Relaxed surfaces of Ta3V6Hg2B16 (R-3m)

Miller indices refer to the conventional cell with roughly a = 3.0 Å, c = 96.3 Å. A slab's termination, or an adsorbate's site, needn't be the most stable one. Unless it was free, the lattice is the bulk crystal's, which may come from another functional.

A (0001) slab (16 B, 2 Hg, 3 Ta and 6 V atoms), relaxed in r2SCAN:
27
Lattice="3.0288 0 0 -1.5144 2.623 0 0 0 44.2341" pbc="T T F"
Hg 0 0 7.437
Ta 0 1.749 9.889
B 0 0 11.449
B 1.514 0.874 11.455
V 0 1.749 12.965
B 0 0 14.457
B 1.514 0.874 14.46
V 0 1.749 15.966
B 0 0 17.452
B 1.514 0.874 17.451
V 0 1.749 18.951
B 0 0 20.445
B 1.514 0.874 20.445
Ta 0 1.749 22.117
B 0 0 23.789
B 1.514 0.874 23.789
V 0 1.749 25.283
B 0 0 26.783
B 1.514 0.874 26.782
V 0 1.749 28.268
B 0 0 29.774
B 1.514 0.874 29.777
V 0 1.749 31.269
B 0 0 32.779
B 1.514 0.874 32.785
Ta 0 1.749 34.345
Hg 1.514 0.874 36.797

A (0001) slab with O added as an adsorbate (48 B, 6 Hg, 1 O, 9 Ta and 18 V atoms), relaxed in r2SCAN with the first 75 atoms held:
82
Lattice="0 5.2461 0 -4.5432 2.623 0 0 0 44.2341" pbc="T T F"
Hg 0 0 6.187
Hg -1.514 2.623 6.187
Hg -3.029 5.246 6.187
Ta -3.029 1.749 8.639
Ta 0 1.749 8.639
Ta -1.514 4.372 8.639
B 0 0 10.199
B -1.514 0.874 10.205
B -1.514 2.623 10.199
B -3.029 3.497 10.205
B 0 3.497 10.205
B -3.029 5.246 10.199
V -3.029 1.749 11.715
V 0 1.749 11.715
V -1.514 4.372 11.715
B 0 0 13.207
B -1.514 0.874 13.21
B -1.514 2.623 13.207
B -3.029 3.497 13.21
B 0 3.497 13.21
B -3.029 5.246 13.207
V -3.029 1.749 14.716
V 0 1.749 14.716
V -1.514 4.372 14.716
B 0 0 16.202
B -1.514 0.874 16.201
B -1.514 2.623 16.202
B -3.029 3.497 16.201
B 0 3.497 16.201
B -3.029 5.246 16.202
V -3.029 1.749 17.701
V 0 1.749 17.701
V -1.514 4.372 17.701
B 0 0 19.195
B -1.514 0.874 19.195
B -1.514 2.623 19.195
B -3.029 3.497 19.195
B 0 3.497 19.195
B -3.029 5.246 19.195
Ta -3.029 1.749 20.867
Ta 0 1.749 20.867
Ta -1.514 4.372 20.867
B 0 0 22.539
B -1.514 0.874 22.539
B -1.514 2.623 22.539
B -3.029 3.497 22.539
B 0 3.497 22.539
B -3.029 5.246 22.539
V -3.029 1.749 24.033
V 0 1.749 24.033
V -1.514 4.372 24.033
B 0 0 25.533
B -1.514 0.874 25.532
B -1.514 2.623 25.533
B -3.029 3.497 25.532
B 0 3.497 25.532
B -3.029 5.246 25.533
V -3.029 1.749 27.018
V 0 1.749 27.018
V -1.514 4.372 27.018
B 0 0 28.524
B -1.514 0.874 28.527
B -1.514 2.623 28.524
B -3.029 3.497 28.527
B 0 3.497 28.527
B -3.029 5.246 28.524
V -3.029 1.749 30.019
V 0 1.749 30.019
V -1.514 4.372 30.019
B 0 0 31.529
B -1.514 0.874 31.535
B -1.514 2.623 31.529
B -3.029 3.497 31.535
B 0 3.497 31.535
B -3.029 5.246 31.529
Ta -3.029 1.749 33.023
Ta 0 1.749 33.155
Ta -1.514 4.372 33.155
Hg -1.466 0.846 35.559
Hg -0.049 3.469 35.559
Hg -3.029 3.554 35.559
O -3.029 1.749 36.838

A (0001) slab with O added as an adsorbate (48 B, 6 Hg, 1 O, 9 Ta and 18 V atoms), relaxed in r2SCAN with the first 75 atoms held:
82
Lattice="0 5.2461 0 -4.5432 2.623 0 0 0 44.2341" pbc="T T F"
Hg 0 0 6.187
Hg -1.514 2.623 6.187
Hg -3.029 5.246 6.187
Ta -3.029 1.749 8.639
Ta 0 1.749 8.639
Ta -1.514 4.372 8.639
B 0 0 10.199
B -1.514 0.874 10.205
B -1.514 2.623 10.199
B -3.029 3.497 10.205
B 0 3.497 10.205
B -3.029 5.246 10.199
V -3.029 1.749 11.715
V 0 1.749 11.715
V -1.514 4.372 11.715
B 0 0 13.207
B -1.514 0.874 13.21
B -1.514 2.623 13.207
B -3.029 3.497 13.21
B 0 3.497 13.21
B -3.029 5.246 13.207
V -3.029 1.749 14.716
V 0 1.749 14.716
V -1.514 4.372 14.716
B 0 0 16.202
B -1.514 0.874 16.201
B -1.514 2.623 16.202
B -3.029 3.497 16.201
B 0 3.497 16.201
B -3.029 5.246 16.202
V -3.029 1.749 17.701
V 0 1.749 17.701
V -1.514 4.372 17.701
B 0 0 19.195
B -1.514 0.874 19.195
B -1.514 2.623 19.195
B -3.029 3.497 19.195
B 0 3.497 19.195
B -3.029 5.246 19.195
Ta -3.029 1.749 20.867
Ta 0 1.749 20.867
Ta -1.514 4.372 20.867
B 0 0 22.539
B -1.514 0.874 22.539
B -1.514 2.623 22.539
B -3.029 3.497 22.539
B 0 3.497 22.539
B -3.029 5.246 22.539
V -3.029 1.749 24.033
V 0 1.749 24.033
V -1.514 4.372 24.033
B 0 0 25.533
B -1.514 0.874 25.532
B -1.514 2.623 25.533
B -3.029 3.497 25.532
B 0 3.497 25.532
B -3.029 5.246 25.533
V -3.029 1.749 27.018
V 0 1.749 27.018
V -1.514 4.372 27.018
B 0 0 28.524
B -1.514 0.874 28.527
B -1.514 2.623 28.524
B -3.029 3.497 28.527
B 0 3.497 28.527
B -3.029 5.246 28.524
V -3.029 1.749 30.019
V 0 1.749 30.019
V -1.514 4.372 30.019
B 0 0 31.529
B -1.514 0.874 31.535
B -1.514 2.623 31.529
B -3.029 3.497 31.535
B 0 3.497 31.535
B -3.029 5.246 31.529
Ta -3.007 1.736 33.107
Ta 0 1.774 33.107
Ta -1.537 4.359 33.107
Hg -1.569 0.906 35.534
Hg 0 3.435 35.534
Hg -2.974 3.529 35.534
O 0 0 36.797
